Relaxed structures from a DFT study of the reaction O-Si(nPr)(OMe)2* + H2O + H2O → O-Si(nPr)(OH)(OMe)* + MeOH + H2O (co-reactant's ligand exchange; following O-H* + Si(nPr)(OMe)3 → O-Si(nPr)(OMe)2* + MeOH; the grafted Si is bonded to one O of the surface) on α-cristobalite SiO2(101) with 4.9 single silanols per nm²

They can include metastable forms and reference structures, such as a clean host or a free molecule. Learned potentials proposed many of the starting structures, and made any amorphous part.

A slab (C5H28O66Si33), relaxed in r2SCAN+rVV10 with the first 40 atoms held:
132
Lattice="12.8567 0 0 -2.0524 12.6918 0 0 0 25" pbc="T T F"
H 7.08 2.814 6
H 3.353 5.987 6
H -0.375 9.16 6
H 8.755 12.333 6
H 1.73 0.184 6.474
H 10.859 3.357 6.474
H 7.132 6.53 6.474
H 3.405 9.703 6.474
O 5.86 1.102 7.332
O 2.133 4.275 7.332
O 11.262 7.448 7.332
O 7.535 10.621 7.332
Si 6.589 2.542 7.355
Si 2.862 5.715 7.355
Si -0.866 8.888 7.355
Si 8.264 12.061 7.355
Si 2.254 0.295 7.843
O 9.267 0.518 7.774
Si 11.383 3.467 7.843
O 5.539 3.691 7.774
Si 7.656 6.64 7.843
O 1.812 6.864 7.774
Si 3.929 9.813 7.843
O 10.941 10.037 7.774
O 0 2.816 7.898
O 9.129 5.989 7.898
O 5.402 9.162 7.898
O 1.675 12.335 7.898
Si 5.232 0.017 8.345
O 2.383 1.84 8.29
Si 1.505 3.19 8.345
O 11.512 5.013 8.29
Si 10.634 6.363 8.345
O 7.785 8.186 8.29
Si 6.907 9.536 8.345
O 4.058 11.358 8.29
O 7.806 2.577 8.414
O 4.078 5.75 8.414
O 0.351 8.923 8.414
O 9.481 12.096 8.414
Si 10.773 11.238 8.845
Si 9.11 1.722 8.851
O 10.408 2.68 8.862
Si 5.377 4.89 8.852
O 6.68 5.847 8.864
Si 1.65 8.065 8.853
O 2.952 9.021 8.865
O -0.773 12.184 8.868
O 5.249 0.622 9.847
O 1.532 3.839 9.817
O 10.685 7.011 9.819
O 6.917 10.169 9.83
O 5.188 4.297 10.343
O 10.495 10.663 10.327
O 8.957 1.157 10.355
O 1.464 7.499 10.358
O 0.17 2.104 11.235
O 9.23 5.319 11.189
Si 4.624 0.373 11.316
Si 0.897 3.552 11.265
Si 10.012 6.735 11.25
O 5.48 8.516 11.269
Si 6.276 9.929 11.289
O 1.768 11.654 11.291
O -0.162 4.72 11.623
O 8.98 7.924 11.593
O 3.615 1.582 11.679
O 5.284 11.141 11.662
Si 11.042 10.813 11.837
Si 9.449 1.373 11.885
Si 5.688 4.509 11.869
Si 1.938 7.67 11.897
O -0.348 10.145 11.91
O 10.922 0.761 12.138
O 7.167 3.904 12.093
O 3.415 7.074 12.134
O 5.803 6.078 12.223
O 9.568 2.94 12.267
Si 8.706 4.299 12.34
O 2.015 9.225 12.342
Si 1.143 10.585 12.329
O -1.645 12.361 12.27
O 5.781 0.36 12.443
Si 12.481 1.08 12.377
O 2.072 3.611 12.369
O 11.165 6.735 12.386
Si 4.964 7.449 12.378
O 7.457 9.913 12.395
Si 8.762 9.036 12.75
O 8.391 0.617 12.829
Si 3.377 2.745 12.787
O 4.663 3.728 12.846
Si -0.38 5.862 12.751
O 0.9 6.849 12.833
O 10.041 10.026 12.836
Si 5.101 12.269 12.822
O -0.114 1.76 13.837
O 8.903 5.031 13.791
O 1.12 11.253 13.796
O 5.153 8.065 13.868
H 0.813 1.784 14.124
H 6.054 8.274 14.145
O 2.973 2.129 14.227
H 9.797 4.979 14.156
O -0.724 5.162 14.182
H 8.647 7.344 14.202
O 8.461 8.291 14.167
H -0.379 4.273 14.324
O 5.064 11.649 14.305
H 3.51 1.416 14.637
H 0.019 8.828 14.616
H 4.361 11.051 14.607
H 2.482 8.376 14.997
H 11.214 8.411 15.005
H -1.368 10.885 15.04
Si 1.632 11.308 15.33
C -0.735 8.863 15.408
O 4.272 0.144 15.482
O 2.933 10.335 15.553
C 2.862 8.936 15.852
C -1.002 10.286 15.878
H 3.869 8.593 16.069
H -0.381 8.232 16.228
H 6.141 0.181 16.374
C 5.135 0.562 16.546
H 5.151 1.651 16.546
C 0.228 10.971 16.498
H 11.046 10.274 16.615
H 2.216 8.764 16.716
H -0.067 11.943 16.912
H 0.59 10.386 17.352
H 4.764 0.212 17.513

A slab (C5H28O66Si33), relaxed in r2SCAN+rVV10 with the first 40 atoms held:
132
Lattice="12.8567 0 0 -2.0524 12.6918 0 0 0 27.5" pbc="T T F"
H 7.08 2.814 6
H 3.353 5.987 6
H -0.375 9.16 6
H 8.755 12.333 6
H 1.73 0.184 6.474
H 10.859 3.357 6.474
H 7.132 6.53 6.474
H 3.405 9.703 6.474
O 5.86 1.102 7.332
O 2.133 4.275 7.332
O 11.262 7.448 7.332
O 7.535 10.621 7.332
Si 6.589 2.542 7.355
Si 2.862 5.715 7.355
Si -0.866 8.888 7.355
Si 8.264 12.061 7.355
Si 2.254 0.295 7.843
O 9.267 0.518 7.773
Si 11.383 3.467 7.843
O 5.539 3.691 7.773
Si 7.656 6.64 7.843
O 1.812 6.864 7.773
Si 3.929 9.813 7.843
O 10.941 10.037 7.773
O 0 2.816 7.898
O 9.129 5.989 7.898
O 5.402 9.162 7.898
O 1.675 12.335 7.898
Si 5.232 0.017 8.345
O 2.383 1.84 8.29
Si 1.505 3.19 8.345
O 11.512 5.013 8.29
Si 10.634 6.363 8.345
O 7.785 8.186 8.29
Si 6.907 9.536 8.345
O 4.058 11.358 8.29
O 7.806 2.577 8.414
O 4.078 5.75 8.414
O 0.351 8.923 8.414
O 9.481 12.096 8.414
Si 10.773 11.238 8.845
Si 9.11 1.721 8.851
O 10.408 2.68 8.862
Si 5.377 4.89 8.852
O 6.679 5.846 8.864
Si 1.65 8.065 8.853
O 2.952 9.021 8.865
O -0.773 12.184 8.867
O 5.249 0.622 9.847
O 1.532 3.839 9.817
O 10.684 7.011 9.819
O 6.918 10.169 9.83
O 5.188 4.297 10.343
O 10.496 10.662 10.327
O 8.957 1.156 10.355
O 1.463 7.499 10.358
O 0.172 2.103 11.235
O 9.233 5.317 11.19
Si 4.626 0.372 11.316
Si 0.899 3.551 11.266
Si 10.013 6.733 11.252
O 5.485 8.513 11.269
Si 6.278 9.928 11.29
O 1.771 11.651 11.29
O -0.16 4.719 11.624
O 8.981 7.922 11.596
O 3.615 1.58 11.681
O 5.285 11.138 11.664
Si 11.045 10.812 11.836
Si 9.451 1.37 11.884
Si 5.689 4.508 11.869
Si 1.939 7.668 11.896
O -0.345 10.144 11.908
O 10.924 0.759 12.135
O 7.169 3.901 12.09
O 3.417 7.071 12.13
O 5.804 6.076 12.225
O 9.569 2.937 12.267
Si 8.707 4.296 12.34
O 2.018 9.224 12.342
Si 1.146 10.584 12.328
O -1.642 12.36 12.267
O 5.783 0.358 12.443
Si 12.483 1.078 12.376
O 2.074 3.61 12.368
O 11.168 6.734 12.386
Si 4.966 7.447 12.377
O 7.46 9.912 12.395
O 8.393 0.614 12.829
Si 3.378 2.743 12.788
O 4.665 3.726 12.845
Si -0.378 5.861 12.752
O 0.903 6.848 12.833
Si 8.765 9.035 12.751
O 10.044 10.025 12.835
Si 5.103 12.266 12.824
O -0.114 1.757 13.837
O 8.901 5.027 13.792
O 1.122 11.252 13.795
O 5.149 8.063 13.868
H 0.813 1.78 14.124
H 6.048 8.282 14.145
O 2.974 2.128 14.228
H 9.794 4.973 14.159
O -0.722 5.163 14.184
H 8.647 7.347 14.207
O 8.465 8.294 14.17
H -0.372 4.277 14.33
O 5.065 11.648 14.306
H 3.511 1.415 14.638
H 0.035 8.822 14.63
H 4.359 11.054 14.612
H 2.518 8.371 15.003
H 11.226 8.408 15.006
H -1.359 10.88 15.038
Si 1.635 11.309 15.328
C -0.726 8.86 15.415
O 4.274 0.146 15.478
O 2.938 10.339 15.55
C 2.876 8.942 15.861
C -0.995 10.284 15.879
H 3.883 8.611 16.1
H -0.379 8.231 16.239
H 6.132 0.18 16.395
H 5.144 1.653 16.55
C 0.234 10.972 16.499
C 5.124 0.564 16.551
H 11.051 10.274 16.614
H 2.217 8.771 16.714
H -0.062 11.943 16.912
H 0.596 10.387 17.352
H 4.739 0.218 17.515

A slab (C5H32O68Si33), relaxed in r2SCAN+rVV10 with the first 40 atoms held:
138
Lattice="12.8567 0 0 -2.0524 12.6918 0 0 0 27.5" pbc="T T F"
H 7.08 2.814 6
H 3.353 5.987 6
H -0.375 9.16 6
H 8.755 12.333 6
H 1.73 0.184 6.474
H 10.859 3.357 6.474
H 7.132 6.53 6.474
H 3.405 9.703 6.474
O 5.86 1.102 7.332
O 2.133 4.275 7.332
O 11.262 7.448 7.332
O 7.535 10.621 7.332
Si 6.589 2.542 7.355
Si 2.862 5.715 7.355
Si -0.866 8.888 7.355
Si 8.264 12.061 7.355
Si 2.254 0.295 7.843
O 9.267 0.518 7.773
Si 11.383 3.467 7.843
O 5.539 3.691 7.773
Si 7.656 6.64 7.843
O 1.812 6.864 7.773
Si 3.929 9.813 7.843
O 10.941 10.037 7.773
O 0 2.816 7.898
O 9.129 5.989 7.898
O 5.402 9.162 7.898
O 1.675 12.335 7.898
Si 5.232 0.017 8.345
O 2.383 1.84 8.29
Si 1.505 3.19 8.345
O 11.512 5.013 8.29
Si 10.634 6.363 8.345
O 7.785 8.186 8.29
Si 6.907 9.536 8.345
O 4.058 11.358 8.29
O 7.806 2.577 8.414
O 4.078 5.75 8.414
O 0.351 8.923 8.414
O 9.481 12.096 8.414
Si 9.103 1.721 8.843
Si 5.382 4.892 8.848
Si 10.773 11.236 8.845
O 10.411 2.669 8.866
O 6.681 5.851 8.863
Si 1.651 8.066 8.853
O 2.952 9.023 8.864
O -0.776 12.188 8.869
O 5.254 0.63 9.846
O 1.505 3.795 9.844
O 10.703 7.021 9.812
O 6.94 10.183 9.823
O 8.865 1.147 10.328
O 5.227 4.292 10.339
O 10.514 10.641 10.323
O 1.484 7.494 10.357
O 9.389 5.235 11.185
O 5.557 8.477 11.232
Si 4.677 0.359 11.33
Si 0.96 3.545 11.343
Si 10.084 6.693 11.258
Si 6.328 9.899 11.285
O 1.816 11.645 11.293
O 0.23 2.1 11.405
O 8.991 7.822 11.625
O 5.314 11.077 11.696
Si 9.47 1.289 11.818
O 3.673 1.552 11.757
Si 5.795 4.5 11.843
O -0.08 4.71 11.75
Si 11.085 10.749 11.827
O 10.935 0.611 11.857
Si 2.009 7.667 11.88
O -0.29 10.112 11.87
O 7.276 3.889 12.033
O 3.487 7.054 12.08
O 5.898 6.065 12.21
O 9.649 2.837 12.252
Si 8.825 4.222 12.322
Si 5.034 7.422 12.347
O 2.097 9.224 12.318
Si 1.193 10.563 12.315
O -1.635 12.289 12.303
O 5.856 0.337 12.433
Si 12.428 0.972 12.355
O 2.194 3.624 12.382
O 11.249 6.754 12.374
O 7.523 9.877 12.376
Si 8.802 8.97 12.749
O 8.475 0.534 12.83
Si 3.494 2.762 12.818
O 4.795 3.721 12.836
Si -0.305 5.906 12.827
O 10.108 9.926 12.82
Si 5.154 12.222 12.837
O 0.995 6.872 12.855
O 9.015 4.933 13.782
O 5.202 8.048 13.836
O 1.139 11.215 13.788
O 12.426 1.569 13.865
H 9.913 4.909 14.143
H 6.104 8.226 14.133
O 8.471 8.268 14.183
O 3.185 2.252 14.322
O -0.677 5.351 14.298
H 8.7 7.334 14.257
O 5.097 11.632 14.331
H 0.049 8.783 14.629
H 4.386 11.039 14.63
H 12.435 1 14.661
H 3.615 1.446 14.685
H 0.402 2.828 14.701
H -0.041 4.769 14.769
H 2.56 8.359 14.957
H 11.246 8.363 15.018
H -1.341 10.842 15.046
H 1.778 3.218 15.201
Si 1.648 11.279 15.322
O 0.836 3.373 15.393
C -0.705 8.82 15.42
O 4.288 0.118 15.472
O 2.962 10.32 15.544
C 2.904 8.918 15.829
C -0.973 10.244 15.885
H 3.909 8.588 16.076
H -0.35 8.192 16.241
O 0.024 0.882 16.43
H 0.341 1.805 16.41
H 6.114 0.073 16.453
H 5.23 1.615 16.494
C 0.256 10.936 16.498
C 5.131 0.532 16.553
H 11.078 10.237 16.624
H 2.233 8.728 16.67
H -0.05 11.907 16.903
H 12.145 0.874 17.048
H 0.628 10.353 17.349
H 4.689 0.266 17.517

A slab (C5H32O68Si33), relaxed in r2SCAN+rVV10 with the first 40 atoms held:
138
Lattice="12.8567 0 0 -2.0524 12.6918 0 0 0 27.5" pbc="T T F"
H 7.08 2.814 6
H 3.353 5.987 6
H -0.375 9.16 6
H 8.755 12.333 6
H 1.73 0.184 6.474
H 10.859 3.357 6.474
H 7.132 6.53 6.474
H 3.405 9.703 6.474
O 5.86 1.102 7.332
O 2.133 4.275 7.332
O 11.262 7.448 7.332
O 7.535 10.621 7.332
Si 6.589 2.542 7.355
Si 2.862 5.715 7.355
Si -0.866 8.888 7.355
Si 8.264 12.061 7.355
Si 2.254 0.295 7.843
O 9.267 0.518 7.773
Si 11.383 3.467 7.843
O 5.539 3.691 7.773
Si 7.656 6.64 7.843
O 1.812 6.864 7.773
Si 3.929 9.813 7.843
O 10.941 10.037 7.773
O 0 2.816 7.898
O 9.129 5.989 7.898
O 5.402 9.162 7.898
O 1.675 12.335 7.898
Si 5.232 0.017 8.345
O 2.383 1.84 8.29
Si 1.505 3.19 8.345
O 11.512 5.013 8.29
Si 10.634 6.363 8.345
O 7.785 8.186 8.29
Si 6.907 9.536 8.345
O 4.058 11.358 8.29
O 7.806 2.577 8.414
O 4.078 5.75 8.414
O 0.351 8.923 8.414
O 9.481 12.096 8.414
Si 1.643 8.063 8.848
Si 10.778 11.239 8.845
Si 9.11 1.723 8.85
O 10.409 2.681 8.861
Si 5.377 4.891 8.856
O 6.679 5.848 8.863
O 2.953 9.013 8.867
O -0.772 12.19 8.866
O 5.25 0.626 9.845
O 1.544 3.849 9.812
O 10.678 7.023 9.814
O 6.922 10.124 9.849
O 1.378 7.483 10.33
O 10.552 10.67 10.339
O 8.968 1.16 10.356
O 5.198 4.309 10.353
O 0.185 2.112 11.218
O 9.227 5.345 11.194
Si 4.648 0.38 11.323
Si 0.911 3.56 11.259
Si 10.022 6.752 11.254
Si 6.308 9.929 11.329
O 1.841 11.637 11.329
O 5.496 8.538 11.417
O -0.156 4.717 11.62
O 9.003 7.947 11.621
O 3.611 1.565 11.686
O 5.35 11.183 11.653
Si 1.936 7.62 11.841
Si -1.747 10.84 11.845
Si 9.477 1.396 11.877
Si 5.695 4.517 11.884
O 3.402 6.964 11.909
O -0.285 10.175 11.97
O 10.946 0.773 12.132
O 7.179 3.912 12.097
O 9.595 2.966 12.245
Si 8.716 4.315 12.341
O 5.797 6.078 12.273
O 2.072 9.17 12.285
O -1.6 12.391 12.272
O 5.824 0.425 12.431
Si 12.505 1.099 12.369
O 2.083 3.608 12.366
O 11.186 6.745 12.378
Si 4.877 7.406 12.409
O 7.507 9.947 12.423
Si 1.238 10.547 12.359
Si -0.369 5.86 12.748
O 8.425 0.653 12.84
Si 3.384 2.739 12.785
O 4.677 3.708 12.847
O 0.92 6.832 12.833
Si 8.823 9.074 12.766
O 10.094 10.069 12.84
Si 5.126 12.313 12.798
O -0.098 1.786 13.828
O 8.914 5.035 13.796
O 1.322 11.159 13.842
O 4.743 7.897 13.927
H 0.831 1.835 14.105
H 9.814 5.005 14.149
O 2.967 2.125 14.225
O -0.732 5.164 14.177
H 8.604 7.394 14.22
O 8.626 8.36 14.221
H -0.383 4.279 14.331
O 4.947 11.637 14.253
H 5.382 8.457 14.415
H 5.572 10.915 14.475
H 3.494 1.421 14.66
H -1.311 9.796 15.022
H 2.771 8.673 15.115
O 6.286 9.56 15.318
H -1.008 12.308 15.29
H 1.02 8.607 15.429
H 7.213 9.292 15.381
Si 1.232 11.421 15.432
H 9.578 11.205 15.619
O 4.093 0.142 15.68
C 1.992 8.871 15.853
C -1.352 10.293 15.997
C -0.529 11.588 15.967
H 5.923 9.857 16.18
O 2.033 10.252 16.254
H 4.723 11.573 16.259
H 9.482 9.622 16.401
C 10.048 10.553 16.361
H 2.163 8.261 16.739
H -0.912 9.599 16.72
H 4.749 1.698 16.832
H 3.797 10.585 16.911
C 4.311 0.712 16.976
O 4.696 10.945 16.998
H -0.556 12.053 16.96
H 9.971 11.046 17.334
H 3.369 0.82 17.52
H 5 0.093 17.552

A slab (C5H32O68Si33), relaxed in r2SCAN+rVV10 with the first 40 atoms held:
138
Lattice="12.8567 0 0 -2.0524 12.6918 0 0 0 27.5" pbc="T T F"
H 7.08 2.814 6
H 3.353 5.987 6
H -0.375 9.16 6
H 8.755 12.333 6
H 1.73 0.184 6.474
H 10.859 3.357 6.474
H 7.132 6.53 6.474
H 3.405 9.703 6.474
O 5.86 1.102 7.332
O 2.133 4.275 7.332
O 11.262 7.448 7.332
O 7.535 10.621 7.332
Si 6.589 2.542 7.355
Si 2.862 5.715 7.355
Si -0.866 8.888 7.355
Si 8.264 12.061 7.355
Si 2.254 0.295 7.843
O 9.267 0.518 7.773
Si 11.383 3.467 7.843
O 5.539 3.691 7.773
Si 7.656 6.64 7.843
O 1.812 6.864 7.773
Si 3.929 9.813 7.843
O 10.941 10.037 7.773
O 0 2.816 7.898
O 9.129 5.989 7.898
O 5.402 9.162 7.898
O 1.675 12.335 7.898
Si 5.232 0.017 8.345
O 2.383 1.84 8.29
Si 1.505 3.19 8.345
O 11.512 5.013 8.29
Si 10.634 6.363 8.345
O 7.785 8.186 8.29
Si 6.907 9.536 8.345
O 4.058 11.358 8.29
O 7.806 2.577 8.414
O 4.078 5.75 8.414
O 0.351 8.923 8.414
O 9.481 12.096 8.414
Si 1.644 8.062 8.847
Si 10.779 11.239 8.846
Si 9.11 1.722 8.852
O 10.409 2.68 8.861
Si 5.377 4.891 8.856
O 6.679 5.848 8.863
O 2.952 9.014 8.868
O -0.772 12.19 8.866
O 5.246 0.638 9.839
O 1.543 3.853 9.809
O 10.678 7.022 9.816
O 6.916 10.128 9.848
O 1.379 7.476 10.327
O 10.56 10.67 10.341
O 8.968 1.157 10.358
O 5.201 4.309 10.354
O 0.187 2.117 11.219
O 9.233 5.343 11.201
Si 4.652 0.393 11.321
Si 0.911 3.565 11.256
Si 10.027 6.751 11.258
Si 6.311 9.935 11.332
O 1.854 11.644 11.325
O 5.506 8.539 11.426
O -0.156 4.723 11.615
O 9.009 7.946 11.626
O 3.608 1.57 11.692
O 5.347 11.18 11.667
Si 1.945 7.615 11.834
Si -1.733 10.844 11.846
Si 9.479 1.388 11.88
Si 5.699 4.518 11.884
O 3.41 6.958 11.9
O -0.269 10.185 11.972
O 10.951 0.772 12.132
O 7.181 3.911 12.1
O 9.595 2.959 12.247
Si 8.719 4.31 12.345
O 5.803 6.078 12.273
O 2.087 9.167 12.266
O -1.592 12.396 12.271
O 5.837 0.447 12.417
Si 12.509 1.101 12.369
O 2.084 3.621 12.359
O 11.192 6.748 12.381
Si 4.882 7.405 12.41
O 7.523 9.96 12.412
Si 1.26 10.547 12.351
Si -0.362 5.863 12.747
O 8.435 0.64 12.848
Si 3.381 2.749 12.787
O 4.679 3.711 12.849
O 0.928 6.835 12.831
Si 8.833 9.084 12.76
O 10.111 10.067 12.842
Si 5.121 12.315 12.809
O -0.094 1.79 13.828
O 8.92 5.025 13.802
O 1.362 11.14 13.84
O 4.748 7.891 13.931
H 0.836 1.838 14.106
H 9.825 5.004 14.144
O 2.951 2.152 14.229
O -0.721 5.16 14.175
H 8.601 7.412 14.225
O 8.616 8.378 14.22
H -0.378 4.271 14.317
O 4.887 11.672 14.266
H 5.367 8.502 14.386
H 5.516 10.985 14.57
H 3.505 1.492 14.698
H -1.078 9.894 14.943
H 1.6 8.734 15.138
H 7.201 9.263 15.242
O 6.292 9.598 15.273
Si 1.452 11.459 15.418
H -0.767 12.362 15.532
O 4.224 0.23 15.596
H 9.828 11.239 15.705
H 3.188 8.483 15.861
C 2.216 8.95 16.013
C -1.109 10.274 15.969
H 6.215 0.222 16.143
C -0.268 11.552 16.084
H 5.978 9.711 16.197
O 2.409 10.367 16.183
H 9.717 9.582 16.307
C 10.295 10.505 16.368
C 5.257 0.586 16.514
H 5.279 1.673 16.583
H -0.676 9.491 16.599
H 1.739 8.541 16.905
H 4.018 10.419 17.011
H -0.235 11.887 17.127
H 10.229 10.889 17.39
H 5.05 0.176 17.507
O 4.869 10.227 17.456
H 5.123 11.052 17.876

A slab (C5H32O68Si33), relaxed in r2SCAN+rVV10 with the first 40 atoms held:
138
Lattice="12.8567 0 0 -2.0524 12.6918 0 0 0 27.5" pbc="T T F"
H 7.08 2.814 6
H 3.353 5.987 6
H -0.375 9.16 6
H 8.755 12.333 6
H 1.73 0.184 6.474
H 10.859 3.357 6.474
H 7.132 6.53 6.474
H 3.405 9.703 6.474
O 5.86 1.102 7.332
O 2.133 4.275 7.332
O 11.262 7.448 7.332
O 7.535 10.621 7.332
Si 6.589 2.542 7.355
Si 2.862 5.715 7.355
Si -0.866 8.888 7.355
Si 8.264 12.061 7.355
Si 2.254 0.294 7.843
O 9.266 0.518 7.774
Si 11.383 3.467 7.843
O 5.539 3.691 7.774
Si 7.656 6.64 7.843
O 1.812 6.864 7.774
Si 3.929 9.813 7.843
O 10.942 10.037 7.774
O 0 2.816 7.898
O 9.129 5.989 7.898
O 5.402 9.162 7.898
O 1.675 12.335 7.898
Si 5.232 0.017 8.345
O 2.383 1.84 8.29
Si 1.505 3.19 8.345
O 11.512 5.013 8.29
Si 10.634 6.363 8.345
O 7.785 8.186 8.29
Si 6.907 9.536 8.345
O 4.058 11.358 8.29
O 7.806 2.577 8.414
O 4.078 5.75 8.414
O 0.351 8.923 8.414
O 9.48 12.096 8.414
Si 9.104 1.72 8.845
Si 5.381 4.892 8.848
Si 10.773 11.238 8.847
O 10.409 2.672 8.864
O 6.68 5.851 8.864
Si 1.651 8.066 8.853
O 2.953 9.021 8.865
O -0.773 12.185 8.868
O 5.249 0.626 9.848
O 1.525 3.82 9.829
O 10.699 7.011 9.819
O 6.931 10.174 9.828
O 8.883 1.139 10.331
O 5.22 4.293 10.34
O 10.508 10.659 10.329
O 1.473 7.497 10.358
O 9.329 5.256 11.189
O 5.533 8.482 11.249
Si 4.667 0.352 11.329
O 0.217 2.082 11.287
Si 0.934 3.532 11.302
Si 10.064 6.696 11.261
Si 6.314 9.9 11.29
O 1.821 11.629 11.293
O 8.998 7.85 11.623
O 3.649 1.536 11.749
O -0.114 4.697 11.69
O 5.305 11.086 11.696
Si 9.472 1.301 11.828
Si 11.071 10.784 11.836
O 10.938 0.638 11.914
Si 5.764 4.499 11.851
Si 1.979 7.654 11.887
O -0.31 10.13 11.883
O 7.241 3.887 12.065
O 3.46 7.051 12.093
O 9.627 2.856 12.242
O 5.864 6.064 12.223
Si 12.45 1.025 12.35
Si 8.792 4.232 12.329
O 2.058 9.208 12.343
Si 1.178 10.563 12.32
O -1.636 12.32 12.313
O 5.842 0.344 12.436
O 2.15 3.612 12.365
O 11.221 6.721 12.39
Si 5.006 7.424 12.358
O 7.502 9.877 12.387
O 8.461 0.549 12.829
Si 3.449 2.754 12.795
O 4.747 3.717 12.83
Si -0.328 5.858 12.802
O 0.965 6.836 12.846
Si 8.798 8.99 12.754
O 10.089 9.963 12.827
Si 5.146 12.234 12.836
O 12.548 1.746 13.783
O 9.001 4.935 13.791
O 1.14 11.231 13.789
O 5.168 8.045 13.851
H 9.905 4.894 14.136
H 6.066 8.256 14.137
H 8.702 7.34 14.249
O 8.484 8.278 14.187
O 3.118 2.248 14.302
O -0.681 5.243 14.257
O 5.089 11.644 14.332
H 12.598 1.278 14.638
H 4.37 11.064 14.633
H 3.56 1.453 14.681
H -0.072 4.593 14.661
H 0.061 8.799 14.671
H 2.594 8.403 14.977
H 11.247 8.387 15.017
H -1.35 10.863 15.002
H 1.78 3.088 15.083
Si 1.625 11.318 15.325
C -0.718 8.853 15.437
O 4.266 0.159 15.465
O 1.135 3.587 15.637
O 2.938 10.366 15.582
C 2.887 8.965 15.865
C -0.999 10.287 15.862
H 1.681 4.178 16.164
H 3.884 8.649 16.161
H -0.388 8.245 16.283
H 6.097 0.132 16.436
O 0.069 1.129 16.391
H 0.375 2.056 16.367
C 5.109 0.579 16.541
H 5.196 1.664 16.486
C 0.214 10.999 16.485
H 11.034 10.294 16.583
H 2.179 8.766 16.674
H 12.099 1.141 16.88
H -0.104 11.98 16.857
H 0.568 10.441 17.36
H 4.676 0.305 17.508

A slab (C4H26O66Si33), relaxed in r2SCAN+rVV10 with the first 40 atoms held:
129
Lattice="12.8567 0 0 -2.0524 12.6918 0 0 0 27.5" pbc="T T F"
H 7.08 2.814 6
H 3.353 5.987 6
H -0.375 9.16 6
H 8.755 12.333 6
H 1.73 0.184 6.474
H 10.859 3.357 6.474
H 7.132 6.53 6.474
H 3.405 9.703 6.474
O 5.86 1.102 7.332
O 2.133 4.275 7.332
O 11.262 7.448 7.332
O 7.535 10.621 7.332
Si 6.589 2.542 7.355
Si 2.862 5.715 7.355
Si -0.866 8.888 7.355
Si 8.264 12.061 7.355
Si 2.254 0.295 7.843
O 9.267 0.518 7.773
Si 11.383 3.467 7.843
O 5.539 3.691 7.773
Si 7.656 6.64 7.843
O 1.812 6.864 7.773
Si 3.929 9.813 7.843
O 10.941 10.037 7.773
O 0 2.816 7.898
O 9.129 5.989 7.898
O 5.402 9.162 7.898
O 1.675 12.335 7.898
Si 5.232 0.017 8.345
O 2.383 1.84 8.29
Si 1.505 3.19 8.345
O 11.512 5.013 8.29
Si 10.634 6.363 8.345
O 7.785 8.186 8.29
Si 6.907 9.536 8.345
O 4.058 11.358 8.29
O 7.806 2.577 8.414
O 4.078 5.75 8.414
O 0.351 8.923 8.414
O 9.481 12.096 8.414
Si 10.773 11.237 8.846
Si 9.11 1.721 8.85
O 10.408 2.679 8.863
Si 5.378 4.891 8.852
O 6.68 5.847 8.863
Si 1.65 8.064 8.853
O 2.952 9.021 8.865
O -0.773 12.185 8.868
O 5.25 0.637 9.837
O 1.537 3.827 9.825
O 10.685 7.01 9.819
O 6.905 10.175 9.831
O 5.192 4.303 10.345
O 10.5 10.659 10.327
O 8.954 1.153 10.354
O 1.466 7.486 10.352
O 0.158 2.106 11.245
O 9.239 5.313 11.191
Si 4.616 0.383 11.299
Si 0.901 3.546 11.276
Si 10.017 6.731 11.252
O 5.495 8.497 11.264
Si 6.28 9.914 11.294
O 1.777 11.657 11.27
O -0.144 4.727 11.63
O 8.983 7.918 11.595
O 3.604 1.585 11.669
O 5.272 11.105 11.705
Si 11.054 10.808 11.835
Si 9.453 1.367 11.881
Si 5.695 4.505 11.872
Si 1.946 7.67 11.888
O -0.334 10.146 11.905
O 10.92 0.746 12.133
O 7.174 3.899 12.09
O 3.421 7.067 12.127
O 5.809 6.071 12.244
O 9.572 2.932 12.267
Si 8.713 4.294 12.342
O 2.038 9.229 12.305
Si 1.161 10.586 12.316
O -1.64 12.357 12.262
O 5.788 0.387 12.412
Si 12.479 1.07 12.38
O 2.066 3.588 12.394
O 11.171 6.736 12.386
Si 4.968 7.442 12.381
O 7.468 9.914 12.391
O 8.392 0.609 12.826
Si 3.384 2.735 12.796
O 4.669 3.719 12.841
Si -0.37 5.871 12.755
O 0.904 6.866 12.835
Si 8.771 9.033 12.75
O 10.053 10.019 12.834
Si 5.091 12.28 12.808
O -0.128 1.737 13.846
O 8.91 5.022 13.792
O 1.159 11.245 13.78
O 5.155 8.082 13.862
H 0.789 1.729 14.159
O 3.024 2.102 14.24
H 9.801 4.962 14.165
O -0.716 5.178 14.188
H 8.681 7.358 14.226
H 6.062 8.208 14.169
O 8.453 8.294 14.166
O 4.957 11.739 14.328
H -0.341 4.307 14.357
H 4.447 10.942 14.554
H 3.64 1.478 14.675
H -0.195 9.035 14.781
H 2.175 8.383 14.93
H -1.309 11.264 15.047
H 5.486 0.094 15.195
H 10.983 8.839 15.265
Si 1.732 11.366 15.3
O 4.548 0.123 15.445
O 2.914 10.246 15.516
C -0.906 9.222 15.591
C 2.673 8.861 15.776
H 3.634 8.379 15.929
C -0.999 10.703 15.934
H -0.585 8.636 16.457
C 0.309 11.297 16.481
H 2.054 8.744 16.669
H 11.066 10.849 16.675
H 0.14 12.329 16.81
H 0.62 10.756 17.383
